Relaxed crystal structures

Sr3Nb2O8 (R-3m), relaxed in r2SCANh:
{"group": "R-3m", "cell": {"a": 5.922, "c": 20.049}, "sites": [["Sr", "3a", 0, 0, 0], ["Sr", "6c", 0, 0, 0.1943], ["Nb", "6c", 0, 0, 0.404], ["O", "6c", 0, 0, 0.3131], ["O", "18h", 0.1633, 0.8367, 0.1007]]}

Sr3V2O8 (R-3m), relaxed in r2SCANh:
{"group": "R-3m", "cell": {"a": 5.598, "c": 20.067}, "sites": [["Sr", "3a", 0, 0, 0], ["Sr", "6c", 0, 0, 0.2019], ["V", "6c", 0, 0, 0.406], ["O", "6c", 0, 0, 0.3221], ["O", "18h", 0.1678, 0.8322, 0.1013]]}

Ba3Nb2O8 (R-3m), relaxed in r2SCANh:
{"group": "R-3m", "cell": {"a": 6.056, "c": 21.312}, "sites": [["Ba", "3a", 0, 0, 0], ["Ba", "6c", 0, 0, 0.1991], ["Nb", "6c", 0, 0, 0.4055], ["O", "6c", 0, 0, 0.3197], ["O", "18h", 0.1674, 0.8326, 0.101]]}

Sr3Ta2O8 (R-3m), relaxed in r2SCANh:
{"group": "R-3m", "cell": {"a": 5.933, "c": 20.034}, "sites": [["Sr", "3a", 0, 0, 0], ["Sr", "6c", 0, 0, 0.1939], ["Ta", "6c", 0, 0, 0.4038], ["O", "6c", 0, 0, 0.3126], ["O", "18h", 0.1633, 0.8367, 0.1006]]}

Ca3Nb2O8 (R-3m), relaxed in r2SCANh:
{"group": "R-3m", "cell": {"a": 5.881, "c": 18.687}, "sites": [["Ca", "3a", 0, 0, 0], ["Ca", "6c", 0, 0, 0.186], ["Nb", "6c", 0, 0, 0.4008], ["O", "6c", 0, 0, 0.3042], ["O", "18h", 0.1606, 0.8394, 0.0983]]}

Ba3Ta2O8 (R-3m), relaxed in r2SCANh:
{"group": "R-3m", "cell": {"a": 6.068, "c": 21.3}, "sites": [["Ba", "3a", 0, 0, 0], ["Ba", "6c", 0, 0, 0.1988], ["Ta", "6c", 0, 0, 0.4054], ["O", "6c", 0, 0, 0.3193], ["O", "18h", 0.1675, 0.8325, 0.101]]}
